Relaxed structures from a DFT study of these cases:
- an O vacancy with added H near the interface of amorphous Al2O3 on amorphous InGaZnO4
- an O vacancy near the interface of amorphous Al2O3 on amorphous InGaZnO4

They can include metastable forms and reference structures, such as a clean host or a free molecule. Learned potentials proposed many of the starting structures, and made any amorphous part.

A periodic cell (Al52Ga20HIn20O157Zn20, charge +1), relaxed in r2SCAN:
270
Lattice="11 0 0 0 11 0 0 0 25.6374" pbc="T T T"
O 7.568 9.482 0.227
O 0.275 9.92 0.244
Ga 8.285 3.76 0.327
In 2.566 3.953 0.5
O 5.684 7.184 0.641
Zn 6.961 0.26 0.701
Zn 3.553 0.544 0.694
Ga 5.685 5.303 1.072
O 8.953 5.341 1.099
In 3.564 7.511 1.089
O 1.383 7.724 1.146
In 9.407 9.092 1.053
O 5.857 3.239 1.177
In 10.939 6.149 1.186
O 3.833 5.383 1.333
O 3.095 2.211 1.649
O 9.089 2.669 1.608
O 3.336 9.819 1.606
O 0.413 0.975 1.747
Zn 10.993 2.901 1.659
Zn 1.459 9.65 1.847
O 0.926 4.487 2.192
O 5.817 0.299 2.36
O 8.773 10.625 2.433
O 9.641 7.555 2.542
Ga 5.778 2.132 2.576
O 6.382 5.567 2.857
Zn 8.436 5.831 2.955
Ga 10.349 0.309 3.071
O 4.277 7.7 3.093
Ga 2.833 2.037 3.442
Zn 8.845 2.893 3.503
O 0.385 9.742 3.498
In 4.254 9.885 3.5
O 1.038 6.722 3.738
O 7.146 2.118 3.824
O 4.582 2.701 3.899
Zn 4.959 4.714 3.951
Ga 1.324 4.878 3.991
Ga 10.727 7.996 3.983
In 7.351 10.934 4.108
O 2.909 0.382 4.184
O 9.369 4.564 4.245
O 1.605 3.012 4.345
Zn 2.863 7.125 4.29
In 6.024 7.332 4.271
O 10.088 1.477 4.466
O 6.01 9.396 4.466
O 3.19 5.191 4.595
O 7.923 6.899 4.971
Zn 1.587 10.217 5.032
O 2.936 8.853 5.126
O 8.752 10.052 5.421
Ga 5.729 2.454 5.489
O 6.162 4.27 5.508
Zn 0.14 2.938 5.653
O 10.646 8.144 5.788
O 6.582 0.912 5.932
O 0.85 4.904 5.935
In 8.286 4.998 5.94
O 5.034 6.847 6.096
In 9.751 0.536 6.426
In 2.799 4.087 6.433
O 4.172 2.387 6.617
In 8.64 8.242 6.557
Zn 0.272 6.54 6.74
O 0.792 10.759 6.72
In 3.864 8.314 6.925
O 9.753 2.611 7.019
Zn 2.769 0.942 7.086
O 1.528 2.51 7.156
Zn 5.668 5.404 7.293
O 4.13 10.422 7.309
O 9.376 6.315 7.37
O 1.733 7.685 7.602
In 6.338 10.822 7.646
O 7.425 4.401 7.753
O 7.028 8.818 7.767
Ga 0.793 9.289 7.857
O 8.434 0.406 8.087
O 4.036 4.551 8.095
In 8.088 2.537 8.47
Ga 4.433 2.691 8.565
O 10.107 9.056 8.626
O 6.089 1.849 8.657
In 0.251 3.04 8.752
Zn 8.483 5.528 8.987
O 4.179 8.338 9.026
O 3.32 1.167 9.141
O 5.967 6.137 9.182
Ga 3.869 10.232 9.231
O 1.929 9.777 9.319
O 9.434 3.828 9.583
Zn 2.25 7.673 9.585
In 6.293 8.16 9.629
O 10.913 1.179 9.652
O 5.713 10.362 9.794
O 1.724 3.898 9.922
In 9.355 10.881 9.906
Zn 1.619 0.502 10.129
Ga 4.635 5.274 10.107
Ga 9.99 7.893 10.128
O 8.323 7.064 10.214
O 4.545 3.403 10.364
O 0.507 6.946 10.373
Zn 6.145 1.239 10.569
O 8.1 1.479 10.551
O 3.219 6.411 10.701
Ga 2.857 2.974 11.136
O 9.756 9.373 11.288
In 1.308 5.353 11.526
In 9.276 2.851 11.561
O 2.151 1.388 11.717
O 3.411 9.361 11.78
O 5.475 5.836 11.89
Zn 7.517 6.249 11.902
Ga 4.253 7.405 11.976
O 5.903 8.405 11.959
O 0.032 3.678 12.122
O 5.318 1.154 12.246
O 8.168 4.497 12.353
Zn 5.031 10.3 12.368
O 2.897 4.24 12.453
O 10.1 1.204 12.867
Zn 4.733 4.398 13.02
Ga 0.955 1.28 13.099
Ga 9.808 8.915 13.071
O 8.332 7.702 13.208
Ga 2.333 9.166 13.289
O 0.582 8.301 13.379
O 3.24 7.397 13.477
Ga 5.718 2.324 13.632
O 0.639 5.589 13.598
Ga 6.726 8.427 13.735
Al 0.113 3.964 13.862
O 7.602 2.34 13.984
Al 8.03 4.065 14.029
O 1.562 10.772 13.953
O 6.259 10.154 14.052
O 1.108 2.608 14.347
Al 0.736 6.983 14.557
O 9.503 9.928 14.556
In 9.189 1.059 14.779
O 9.598 3.842 14.805
O 7.511 5.521 14.954
O 4.388 5.653 14.998
O 3.123 9.208 15.117
H 3.905 4.797 15.171
O 5.783 7.608 15.228
Al 3.687 7.487 15.265
O 5.246 1.503 15.357
O 10.299 7.21 15.557
Al 6.126 10.976 15.606
O 2.063 6.662 15.678
Al 2 10.444 15.699
Al 5.947 5.772 15.806
O 3.105 3.619 15.873
Al 8.732 6.46 15.989
Al 9.891 8.957 15.992
Al 1.307 2.476 16.124
O 7.777 0.284 16.209
O 2.302 1.05 16.315
O 0.583 4.216 16.334
Al 2.123 5.026 16.301
O 8.266 8.204 16.324
O 10.517 1.844 16.416
Al 4.567 2.773 16.44
O 0.488 9.669 16.387
Al 9.827 3.543 16.695
O 5.782 4.122 16.652
O 5.532 9.757 16.762
Al 6.593 8.274 16.909
O 8.919 5.114 17.144
O 8.082 2.771 17.213
O 6.683 6.414 17.343
O 3.959 7.614 17.267
Al 7.29 4.285 17.594
O 2.735 10.156 17.668
Al 7.883 1.117 17.77
Al 4.202 9.283 17.816
O 4.28 2 17.975
O 2.482 5.221 17.984
O 1.51 2.557 18.105
Al 0.98 9.565 18.11
Al 2.633 1.056 18.182
Al 2.771 6.885 18.402
O 6.464 0.529 18.646
O 10.259 3.463 18.558
O 1.381 7.918 18.556
O 10.209 9.072 18.61
O 9.316 0.773 18.746
Al 10.865 1.764 18.727
Al 1.092 4.272 18.724
O 6.787 8.525 18.686
O 0.88 0.196 18.851
O 0.066 5.718 18.895
Al 7.202 6.798 19.126
O 7.461 4.708 19.303
Al 9.418 5.021 19.263
Al 10.686 7.412 19.296
O 8.927 6.814 19.35
Al 5.114 1.503 19.498
O 4.556 9.311 19.613
Al 9.471 10.275 19.681
Al 6.377 9.963 19.795
O 3.344 0.854 19.897
O 3.465 6.736 20.006
O 5.951 6.376 20.317
O 1.838 4.24 20.404
O 0.438 1.9 20.492
O 5.995 2.786 20.47
O 7.982 10.183 20.528
Al 0.974 0.179 20.747
Al 6.151 4.611 20.787
Al 4.856 7.746 20.774
O 2.052 9.735 20.844
O 5.564 0.329 20.888
O 9.765 4.693 20.979
O 0.117 7.446 21.017
Al 3.756 10.426 20.967
Al 2.942 5.46 21.102
O 10.434 10.371 21.109
Al 1.284 2.98 21.534
O 6.214 8.757 21.453
O 4.378 4.552 21.634
Al 6.601 1.642 21.837
Al 1.658 8.165 21.796
Al 0.062 5.767 21.855
O 3.623 8.291 22.016
O 1.838 6.285 22.203
Al 7.585 9.61 22.153
O 8.262 2.337 22.271
O 7.18 4.858 22.299
Al 8.857 4.189 22.421
O 2.694 2.447 22.521
O 1.009 0.456 22.554
O 0.438 3.981 22.677
O 3.869 10.929 22.773
Al 4.146 3.36 22.929
Al 10.6 10.241 22.898
O 6.98 0.095 23.02
O 9.055 9.076 23.008
O 5.608 2.385 23.139
O 9.78 5.936 23.117
Al 2.477 0.846 23.33
O 0.76 8.854 23.288
O 5.016 6.448 23.554
Al 4.141 7.92 23.645
Al 6.567 5.765 23.706
Al 9.271 7.461 23.782
Al 5.346 10.835 23.765
Al 8.706 1.727 23.894
O 10.001 0.538 24.202
O 9.305 3.545 24.225
O 7.568 7.168 24.198
O 5.359 9.126 24.257
Al 0.086 3.952 24.366
O 4.061 3.486 24.694
O 2.825 8.048 24.776
O 2.15 0.54 24.988
Al 5.713 2.647 25.031
Al 1.04 8.394 25.027
O 6.684 4.611 25.089
O 5.196 0.816 25.249
O 7.5 1.953 25.195
O 0.989 5.169 25.233
O 10.261 7.668 25.244
Al 6.555 8.228 25.21
O 0.59 2.589 25.361
Al 0.445 0.754 25.518

A periodic cell (Al52Ga20HIn20O157Zn20, charge +3), relaxed in r2SCAN:
270
Lattice="11 0 0 0 11 0 0 0 25.6374" pbc="T T T"
O 7.574 9.501 0.228
O 0.275 9.933 0.248
Ga 8.286 3.772 0.333
In 2.574 3.957 0.511
O 5.667 7.187 0.605
Zn 6.986 0.278 0.721
Zn 3.574 0.533 0.695
Ga 5.688 5.314 1.081
O 8.967 5.348 1.095
In 3.571 7.524 1.089
O 1.394 7.733 1.149
In 9.407 9.103 1.059
O 5.882 3.255 1.178
In 10.949 6.16 1.18
O 3.836 5.392 1.346
O 3.117 2.202 1.649
O 9.09 2.674 1.61
Zn 10.986 2.917 1.648
O 3.323 9.83 1.636
O 0.424 0.995 1.749
Zn 1.447 9.653 1.854
O 0.938 4.492 2.172
O 5.796 0.291 2.365
O 8.747 10.652 2.422
O 9.609 7.571 2.546
Ga 5.744 2.13 2.557
O 6.39 5.6 2.862
Zn 8.435 5.843 2.942
Ga 10.325 0.342 3.046
O 4.3 7.72 3.099
Ga 2.83 2.038 3.438
Zn 8.802 2.919 3.493
O 0.339 9.755 3.482
In 4.245 9.904 3.523
O 0.984 6.73 3.712
O 7.118 2.116 3.803
O 4.571 2.728 3.88
Zn 4.962 4.733 3.946
Ga 1.318 4.893 3.966
Ga 10.681 8.011 3.992
In 7.335 10.934 4.1
Zn 2.814 7.148 4.193
O 2.908 0.409 4.258
O 1.615 3.032 4.338
O 9.336 4.574 4.26
In 6.02 7.346 4.308
O 10.066 1.494 4.454
O 5.98 9.417 4.533
O 3.185 5.236 4.563
O 7.925 6.942 4.998
Zn 1.539 10.209 4.994
O 2.886 8.838 5.102
O 8.72 10.042 5.44
Ga 5.739 2.461 5.453
O 6.161 4.273 5.508
Zn 0.084 2.976 5.597
O 10.657 8.17 5.808
O 6.646 0.956 5.938
O 0.829 4.907 5.898
In 8.221 5.027 5.936
O 5.116 6.842 6.187
In 2.789 4.065 6.349
In 9.723 0.552 6.396
O 4.159 2.35 6.54
In 8.637 8.253 6.591
Zn 0.255 6.525 6.71
O 0.772 10.77 6.694
Zn 2.756 0.947 6.9
In 3.816 8.256 6.873
O 9.715 2.621 7.002
O 1.49 2.507 7.093
O 4.163 10.391 7.197
Zn 5.614 5.379 7.423
O 9.369 6.325 7.373
O 1.723 7.65 7.607
In 6.327 10.826 7.6
O 7.385 4.454 7.792
Ga 0.785 9.264 7.786
O 7.059 8.857 7.888
O 3.97 4.498 8.03
O 8.413 0.424 8.082
In 8.05 2.557 8.433
Ga 4.362 2.705 8.502
O 6.035 1.859 8.61
O 10.11 9.078 8.605
In 0.245 3.05 8.673
O 3.252 1.186 9.018
Zn 8.524 5.525 8.994
O 4.134 8.325 8.985
Ga 3.776 10.258 9.041
O 1.902 9.813 9.245
O 5.951 6.057 9.439
O 9.449 3.822 9.549
Zn 2.306 7.581 9.574
In 6.206 8.111 9.629
O 10.814 1.285 9.779
O 5.518 10.38 9.865
In 9.31 10.875 9.885
Zn 1.557 0.551 10.014
O 1.657 3.876 9.961
Ga 10.054 7.931 10.095
O 8.421 7.05 10.238
O 4.52 3.337 10.41
O 0.548 6.96 10.391
Zn 6.063 1.371 10.513
Ga 4.759 5.187 10.521
O 8.018 1.465 10.551
O 3.256 6.343 10.785
Ga 2.813 2.964 11.144
O 9.802 9.39 11.278
In 9.404 2.729 11.45
In 1.139 5.307 11.538
O 2.175 1.326 11.657
O 3.164 9.138 11.796
Zn 4.715 10.248 11.78
Zn 8.086 6.261 11.997
Ga 4.169 7.436 12.032
O 5.777 8.479 12.005
O 5.135 1.055 12.162
O 0.005 3.645 12.231
O 8.203 4.402 12.252
O 5.313 5.744 12.304
O 2.678 4.158 12.529
O 10.109 1.089 12.802
Ga 0.959 1.22 13.024
Ga 9.804 8.994 13.072
O 8.298 7.803 13.206
Ga 2.19 9.06 13.365
Zn 3.806 5.183 13.544
H 6.243 5.327 13.491
O 0.473 8.244 13.536
O 0.43 5.622 13.648
O 3.216 7.22 13.577
Ga 6.052 1.163 13.673
Ga 6.659 8.531 13.715
O 7.587 2.109 13.791
Al 7.955 3.827 13.871
O 1.53 10.727 13.935
Al 0.122 3.936 14.008
O 6.401 10.328 14.215
O 1.046 2.467 14.332
O 6.706 5.02 14.364
O 9.488 9.974 14.561
In 9.35 1.095 14.801
O 9.474 3.598 14.753
Al 0.524 6.927 14.756
O 3.08 9.181 15.102
O 5.875 7.594 15.19
O 5.374 1.432 15.422
O 4.109 5.703 15.422
Al 3.543 7.486 15.403
Al 1.985 10.45 15.685
O 3.097 3.414 15.833
Al 5.822 5.711 15.797
O 1.922 6.711 15.771
O 10.261 7.324 15.914
Al 6.266 10.957 15.921
Al 9.862 9.11 16.049
Al 1.44 2.485 16.084
O 0.659 4.234 16.058
Al 2.405 5.016 16.163
O 7.948 0.293 16.295
O 2.343 1.006 16.332
Al 4.602 2.733 16.433
O 0.478 9.77 16.43
O 10.598 1.842 16.495
Al 9.874 3.531 16.628
O 8.262 8.451 16.558
O 5.797 4.09 16.694
O 5.511 9.699 16.821
O 8.861 5.03 16.877
Al 8.905 6.784 16.939
Al 6.549 8.235 16.9
O 6.809 6.391 17.215
O 8.126 2.729 17.255
O 3.98 7.615 17.301
Al 7.334 4.229 17.554
O 2.767 10.139 17.699
Al 7.969 1.111 17.857
O 2.539 5.181 17.913
Al 4.204 9.259 17.911
O 4.333 1.953 17.967
O 1.569 2.59 18.076
Al 1.036 9.597 18.134
Al 2.671 1.048 18.189
Al 2.798 6.834 18.399
O 10.316 3.507 18.485
O 6.494 0.471 18.602
O 1.451 7.926 18.554
Al 10.922 1.778 18.655
Al 1.195 4.274 18.717
O 6.67 8.392 18.722
O 10.294 9.09 18.678
O 9.378 0.795 18.829
O 8.97 6.806 18.811
O 0.935 0.233 18.855
O 0.125 5.717 18.895
Al 7.153 6.693 19.107
O 7.548 4.771 19.239
Al 9.492 4.958 19.248
Al 10.829 7.434 19.264
Al 5.152 1.48 19.501
O 4.554 9.309 19.675
Al 9.515 10.28 19.722
Al 6.382 9.901 19.825
O 3.388 0.854 19.911
O 3.498 6.707 20.007
O 5.966 6.32 20.347
O 6.046 2.793 20.446
O 1.874 4.251 20.409
O 0.457 1.947 20.458
O 8.008 10.076 20.498
Al 0.974 0.226 20.757
Al 4.873 7.723 20.817
O 2.028 9.753 20.839
O 5.636 0.33 20.877
Al 6.114 4.581 20.87
O 9.72 4.8 20.968
O 0.072 7.459 21.004
Al 3.742 10.415 20.991
Al 2.953 5.468 21.133
O 10.44 10.423 21.152
Al 1.29 2.995 21.538
O 6.231 8.731 21.477
O 4.379 4.535 21.658
Al 6.636 1.644 21.844
Al 1.647 8.2 21.808
Al 0.054 5.801 21.875
O 3.612 8.323 22.012
O 1.823 6.319 22.187
Al 7.604 9.603 22.168
O 8.29 2.358 22.273
O 7.186 4.859 22.323
Al 8.874 4.217 22.447
O 1.025 0.501 22.557
O 2.683 2.479 22.55
O 0.391 4.003 22.645
O 3.889 10.96 22.767
Al 10.613 10.273 22.928
O 7.008 0.102 23.012
Al 4.151 3.353 22.958
O 9.073 9.087 23.024
O 5.621 2.385 23.131
O 9.773 5.956 23.13
Al 2.491 0.866 23.344
O 0.768 8.877 23.293
O 5.023 6.482 23.47
Al 4.146 7.951 23.645
Al 6.563 5.79 23.718
Al 9.269 7.478 23.808
Al 5.369 10.862 23.766
Al 8.729 1.749 23.902
O 10.019 0.558 24.213
O 9.319 3.562 24.236
O 7.565 7.19 24.204
O 5.365 9.152 24.254
Al 0.103 3.961 24.363
O 4.081 3.493 24.711
O 2.832 8.063 24.776
O 2.164 0.531 24.994
Al 5.732 2.66 25.039
Al 1.049 8.41 25.034
O 6.683 4.632 25.091
O 7.513 1.969 25.193
O 1.007 5.182 25.217
Al 6.556 8.255 25.215
O 5.215 0.831 25.254
O 10.273 7.678 25.254
O 0.617 2.6 25.353
Al 0.464 0.766 25.526

A periodic cell (Al52Ga20HIn20O157Zn20, charge +3), relaxed in r2SCAN:
270
Lattice="11 0 0 0 11 0 0 0 25.6374" pbc="T T T"
O 7.573 9.497 0.229
O 0.279 9.93 0.244
Ga 8.301 3.753 0.318
In 2.581 3.951 0.519
O 5.665 7.193 0.609
Zn 3.583 0.535 0.707
Zn 6.989 0.27 0.76
In 9.406 9.107 1.05
Ga 5.696 5.314 1.062
O 8.973 5.343 1.05
In 10.951 6.156 1.15
In 3.575 7.524 1.111
O 5.882 3.257 1.179
O 1.401 7.733 1.153
O 3.846 5.384 1.369
O 9.093 2.683 1.632
O 3.127 2.192 1.692
Zn 10.993 2.923 1.659
O 3.288 9.885 1.717
O 0.409 0.992 1.752
Zn 1.418 9.647 1.866
O 0.935 4.515 2.162
O 5.779 0.312 2.397
O 8.711 10.657 2.427
O 9.595 7.563 2.526
Ga 5.703 2.148 2.563
O 6.388 5.633 2.845
Zn 8.414 5.839 2.877
Ga 10.291 0.357 3.044
O 4.279 7.748 3.12
Ga 2.817 2.054 3.481
Zn 8.796 2.936 3.513
O 0.297 9.759 3.485
In 4.182 9.936 3.603
O 0.981 6.744 3.733
O 7.085 2.158 3.82
O 4.556 2.756 3.906
Zn 4.93 4.778 3.902
Ga 1.285 4.908 3.974
Ga 10.647 7.997 3.986
In 7.312 10.979 4.13
O 9.322 4.626 4.224
Zn 2.813 7.152 4.239
O 1.541 3.043 4.286
In 6.014 7.403 4.304
O 2.874 0.485 4.46
O 10.015 1.491 4.463
O 3.156 5.227 4.572
O 5.938 9.483 4.578
O 7.899 7.02 5.026
Zn 1.435 10.182 5.044
O 2.838 8.868 5.118
Ga 5.796 2.55 5.449
O 6.159 4.375 5.469
O 8.654 10.077 5.492
Zn 0.121 2.93 5.603
O 10.617 8.176 5.793
O 0.823 4.923 5.935
In 8.247 5.111 5.909
O 6.751 1.091 6.035
O 5.005 6.881 6.117
In 9.663 0.566 6.445
In 2.793 4.142 6.407
O 4.232 2.466 6.568
In 8.629 8.29 6.639
Zn 2.88 0.99 6.684
Zn 0.246 6.561 6.737
O 0.658 10.771 6.715
In 3.772 8.298 6.908
O 9.759 2.63 6.997
O 1.551 2.508 7.069
O 4.184 10.443 7.162
Zn 5.607 5.431 7.311
O 9.356 6.358 7.401
O 1.674 7.713 7.637
In 6.34 10.885 7.642
O 7.383 4.491 7.73
Ga 0.704 9.309 7.849
O 7.027 8.912 7.874
O 3.981 4.559 8.109
O 8.417 0.499 8.231
In 8.043 2.62 8.338
Ga 4.362 2.716 8.538
In 0.277 3.079 8.645
O 6.068 1.923 8.682
O 10.035 9.079 8.662
O 3.248 1.215 8.987
Zn 8.44 5.57 9.006
O 4.102 8.408 9.006
Ga 3.754 10.331 9.004
O 5.886 6.148 9.223
O 1.864 9.881 9.249
O 9.42 3.833 9.485
Zn 2.196 7.727 9.643
In 6.218 8.161 9.632
O 10.78 1.36 9.836
O 5.505 10.454 9.844
Zn 1.556 0.644 9.984
O 1.642 3.913 9.978
Ga 9.918 7.898 10.15
In 9.284 10.926 10.057
Ga 4.612 5.253 10.197
O 8.255 7.052 10.276
O 4.488 3.38 10.4
O 0.457 6.979 10.435
Zn 6.068 1.397 10.56
O 3.161 6.377 10.704
O 7.994 1.409 10.941
Ga 2.804 3.034 11.203
O 9.733 9.354 11.338
In 9.531 2.828 11.372
O 2.198 1.359 11.647
In 1.17 5.372 11.613
O 3.078 9.117 11.729
Zn 4.603 10.271 11.716
Ga 4.163 7.455 11.917
O 5.417 5.876 11.958
Zn 7.488 6.145 12.035
O 5.728 8.583 11.99
O 5.031 1.062 12.169
O 8.266 4.365 12.227
O 0.149 3.597 12.255
H 7.736 1.748 12.605
O 2.788 4.25 12.574
O 10.125 1.096 12.807
Ga 0.984 1.192 13.005
Ga 9.728 8.848 13.108
O 8.177 7.745 13.21
Zn 4.184 5.188 13.4
Ga 2.178 8.996 13.351
O 7.473 2.043 13.534
O 3.31 7.203 13.508
O 0.461 8.185 13.544
Ga 5.852 1.087 13.729
O 0.357 5.583 13.679
Ga 6.592 8.544 13.72
Al 7.958 3.85 13.851
O 1.55 10.689 13.91
Al 0.143 3.881 14.05
O 6.369 10.337 14.268
O 1.053 2.39 14.361
O 6.824 4.919 14.52
O 9.505 9.911 14.566
O 9.459 3.422 14.742
In 9.53 1.019 14.841
Al 0.53 6.884 14.782
O 3.093 9.136 15.074
O 5.806 7.595 15.194
Al 3.641 7.445 15.337
O 4.159 5.636 15.35
O 5.444 1.459 15.489
O 1.985 6.68 15.709
Al 2.008 10.41 15.66
O 3.118 3.36 15.845
Al 5.871 5.627 15.766
O 0.67 4.191 16.016
O 10.282 7.296 15.954
Al 6.331 10.959 15.988
Al 1.485 2.448 16.104
Al 2.47 4.989 16.094
Al 9.875 9.073 16.076
O 8.024 0.312 16.282
O 2.37 0.955 16.332
O 0.494 9.756 16.417
O 10.645 1.798 16.55
Al 4.617 2.74 16.498
O 8.254 8.431 16.54
Al 9.884 3.482 16.64
O 5.752 4.088 16.833
O 5.534 9.689 16.835
O 8.927 4.996 16.918
Al 8.883 6.752 16.923
Al 6.538 8.194 16.886
O 6.867 6.362 17.193
O 8.146 2.722 17.263
O 4.02 7.579 17.286
Al 7.351 4.227 17.55
O 2.788 10.098 17.707
Al 8.015 1.108 17.867
O 2.551 5.157 17.861
Al 4.225 9.219 17.907
O 4.339 1.894 17.988
O 1.608 2.558 18.078
Al 1.058 9.569 18.119
Al 2.692 0.996 18.197
Al 2.816 6.803 18.363
O 10.358 3.476 18.49
O 1.464 7.894 18.526
O 6.528 0.453 18.572
Al 10.959 1.751 18.657
Al 1.226 4.251 18.697
O 6.679 8.358 18.714
O 10.309 9.073 18.655
O 9.408 0.781 18.848
O 8.993 6.792 18.806
O 0.962 0.201 18.857
O 0.156 5.69 18.9
Al 7.18 6.669 19.106
O 7.569 4.756 19.245
Al 9.518 4.937 19.223
Al 10.841 7.407 19.241
Al 5.17 1.448 19.509
O 4.575 9.284 19.674
Al 9.542 10.254 19.719
Al 6.406 9.869 19.813
O 3.401 0.815 19.934
O 3.511 6.688 19.983
O 5.983 6.302 20.343
O 6.057 2.772 20.449
O 1.91 4.224 20.39
O 0.489 1.918 20.462
O 8.031 10.04 20.488
Al 1.003 0.199 20.759
Al 4.889 7.702 20.801
O 2.041 9.717 20.837
O 5.677 0.305 20.866
Al 6.136 4.563 20.855
O 9.732 4.784 20.954
O 0.08 7.446 20.987
Al 3.754 10.37 20.999
Al 2.973 5.452 21.115
O 10.462 10.4 21.151
Al 1.317 2.982 21.526
O 6.248 8.709 21.476
O 4.398 4.526 21.661
Al 6.65 1.63 21.841
Al 1.652 8.173 21.795
Al 0.062 5.786 21.852
O 3.632 8.302 22.007
O 1.835 6.3 22.166
Al 7.619 9.588 22.161
O 8.302 2.345 22.268
O 7.2 4.843 22.318
Al 8.889 4.2 22.433
O 1.052 0.464 22.562
O 2.699 2.464 22.554
O 0.409 3.987 22.632
O 3.912 10.943 22.769
Al 10.632 10.254 22.925
O 7.031 0.092 23.014
Al 4.164 3.343 22.96
O 9.087 9.076 23.026
O 5.63 2.364 23.137
O 9.792 5.942 23.121
Al 2.513 0.85 23.345
O 0.781 8.85 23.29
O 5.034 6.47 23.494
Al 4.161 7.944 23.646
Al 6.577 5.778 23.709
Al 9.285 7.463 23.802
Al 5.391 10.857 23.771
Al 8.736 1.731 23.896
O 10.036 0.552 24.21
O 9.337 3.545 24.227
O 7.58 7.176 24.207
O 5.382 9.145 24.248
Al 0.121 3.953 24.349
O 4.087 3.478 24.717
O 2.855 8.078 24.793
O 2.179 0.532 25.002
Al 5.744 2.651 25.042
Al 1.065 8.407 25.033
O 6.688 4.62 25.085
O 7.528 1.966 25.198
O 1.028 5.178 25.2
Al 6.565 8.244 25.209
O 5.23 0.82 25.269
O 10.285 7.675 25.251
O 0.632 2.602 25.363
Al 0.473 0.767 25.525
